Relaxed crystal structures

Sc2Ir5GeB2 (P4/mbm), relaxed in r2SCAN:
{"group": "P4/mbm", "cell": {"a": 9.229, "c": 3.145}, "sites": [["Sc", "4g", 0.1753, 0.6753, 0], ["Ir", "2c", 0, 0.5, 0.5], ["Ir", "8j", 0.0711, 0.2156, 0.5], ["Ge", "2a", 0, 0, 0], ["B", "4g", 0.3763, 0.8763, 0]]}

Ca2Ir5B2As (P4/mbm), relaxed in r2SCAN:
{"group": "P4/mbm", "cell": {"a": 9.655, "c": 3.026}, "sites": [["Ca", "4g", 0.1769, 0.6769, 0], ["Ir", "2c", 0, 0.5, 0.5], ["Ir", "8j", 0.0687, 0.2201, 0.5], ["As", "2a", 0, 0, 0], ["B", "4g", 0.3772, 0.8772, 0]]}

Ca2ScPt5B2 (P4/mbm), relaxed in r2SCAN:
{"group": "P4/mbm", "cell": {"a": 10.175, "c": 3.057}, "sites": [["Ca", "4g", 0.1803, 0.6803, 0], ["Pt", "2c", 0, 0.5, 0.5], ["Pt", "8j", 0.0661, 0.231, 0.5], ["Sc", "2a", 0, 0, 0], ["B", "4g", 0.3816, 0.8816, 0]]}

Ir5In2GeB2 (P4/mbm), relaxed in r2SCAN:
{"group": "P4/mbm", "cell": {"a": 9.396, "c": 3.107}, "sites": [["In", "4g", 0.1752, 0.6752, 0], ["Ir", "2c", 0, 0.5, 0.5], ["Ir", "8j", 0.074, 0.2151, 0.5], ["Ge", "2a", 0, 0, 0], ["B", "4g", 0.3752, 0.8752, 0]]}

MgIr5In2B2 (P4/mbm), relaxed in r2SCAN:
{"group": "P4/mbm", "cell": {"a": 9.628, "c": 2.976}, "sites": [["In", "4g", 0.1795, 0.6795, 0], ["Ir", "2c", 0, 0.5, 0.5], ["Ir", "8j", 0.0695, 0.2211, 0.5], ["Mg", "2a", 0, 0, 0], ["B", "4g", 0.3754, 0.8754, 0]]}

Ir5Ga3B2 (P4/mbm), relaxed in r2SCAN:
{"group": "P4/mbm", "cell": {"a": 9.367, "c": 2.921}, "sites": [["Ga", "4g", 0.1764, 0.6764, 0], ["Ir", "2c", 0, 0.5, 0.5], ["Ir", "8j", 0.0824, 0.2089, 0.5], ["Ga", "2a", 0, 0, 0], ["B", "4g", 0.3723, 0.8723, 0]]}

Mg2Ir5B2Sb (P4/mbm), relaxed in PBEsol:
{"group": "P4/mbm", "cell": {"a": 9.463, "c": 3.048}, "sites": [["Mg", "4g", 0.175, 0.675, 0], ["Ir", "2c", 0, 0.5, 0.5], ["Ir", "8j", 0.0728, 0.2219, 0.5], ["Sb", "2a", 0, 0, 0], ["B", "4g", 0.3784, 0.8784, 0]]}

Sc2Rh5B2Sb (P4/mbm), relaxed in PBEsol:
{"group": "P4/mbm", "cell": {"a": 9.195, "c": 3.224}, "sites": [["Sc", "4g", 0.174, 0.674, 0], ["Rh", "2c", 0, 0.5, 0.5], ["Rh", "8j", 0.0722, 0.2216, 0.5], ["Sb", "2a", 0, 0, 0], ["B", "4g", 0.3787, 0.8787, 0]]}

RhIr4CuIn2B2 (P4/mbm), relaxed in r2SCAN:
{"group": "P4/mbm", "cell": {"a": 9.491, "c": 2.946}, "sites": [["In", "4g", 0.1761, 0.6761, 0], ["Rh", "2c", 0, 0.5, 0.5], ["Ir", "8j", 0.0687, 0.2165, 0.5], ["Cu", "2a", 0, 0, 0], ["B", "4g", 0.3715, 0.8715, 0]]}

Sc2Rh5B2Te (P4/mbm), relaxed in PBEsol:
{"group": "P4/mbm", "cell": {"a": 9.227, "c": 3.233}, "sites": [["Sc", "4g", 0.1735, 0.6735, 0], ["Rh", "2c", 0, 0.5, 0.5], ["Rh", "8j", 0.0726, 0.2224, 0.5], ["Te", "2a", 0, 0, 0], ["B", "4g", 0.3789, 0.8789, 0]]}

Y2Rh5B2Sb (P4/mbm), relaxed in PBEsol:
{"group": "P4/mbm", "cell": {"a": 9.407, "c": 3.285}, "sites": [["Y", "4g", 0.1754, 0.6754, 0], ["Rh", "2c", 0, 0.5, 0.5], ["Rh", "8j", 0.0708, 0.2241, 0.5], ["Sb", "2a", 0, 0, 0], ["B", "4g", 0.3805, 0.8805, 0]]}

Sc2Rh4PtB2Te (P4/mbm), relaxed in PBEsol:
{"group": "P4/mbm", "cell": {"a": 9.282, "c": 3.252}, "sites": [["Sc", "4g", 0.1777, 0.6777, 0], ["Pt", "2c", 0, 0.5, 0.5], ["Rh", "8j", 0.0722, 0.2224, 0.5], ["Te", "2a", 0, 0, 0], ["B", "4g", 0.3775, 0.8775, 0]]}

Sc2Rh5B2Te (P4/mbm), relaxed in r2SCAN:
{"group": "P4/mbm", "cell": {"a": 9.273, "c": 3.26}, "sites": [["Sc", "4g", 0.1731, 0.6731, 0], ["Rh", "2c", 0, 0.5, 0.5], ["Rh", "8j", 0.0729, 0.2226, 0.5], ["Te", "2a", 0, 0, 0], ["B", "4g", 0.3784, 0.8784, 0]]}
